Relaxed surfaces of MgSiN2 (R-3m)

Miller indices refer to the conventional cell with roughly a = 2.8 Å, c = 14.6 Å. A slab's termination, or an adsorbate's site, needn't be the most stable one. Unless it was free, the lattice is the bulk crystal's, which may come from another functional.

A (10-14) slab (7 Mg, 14 N and 7 Si atoms), relaxed in PBEsol:
28
Lattice="2.8305 0 0 0 5.8568 0 0 0 26.74" pbc="T T F"
Mg 1.415 1.733 7.118
N 0 3.419 7.139
N 0 0.086 7.331
Si 1.415 4.626 7.4
N 1.415 4.744 9.235
Si 0 0.209 9.296
Mg 0 3.086 9.288
N 1.415 1.487 9.386
N 0 0.264 11.229
Si 1.415 1.559 11.339
Mg 1.415 4.486 11.335
N 0 2.861 11.44
N 1.415 1.625 13.266
Mg 0 0 13.37
Si 0 2.928 13.37
N 1.415 4.231 13.474
N 0 2.996 15.3
Mg 1.415 1.371 15.405
Si 1.415 4.298 15.4
N 0 5.593 15.511
N 1.415 4.37 17.354
Si 0 5.648 17.444
N 1.415 1.112 17.505
Mg 0 2.771 17.452
Si 1.415 1.231 19.34
N 0 5.771 19.409
N 0 2.437 19.601
Mg 1.415 4.124 19.622
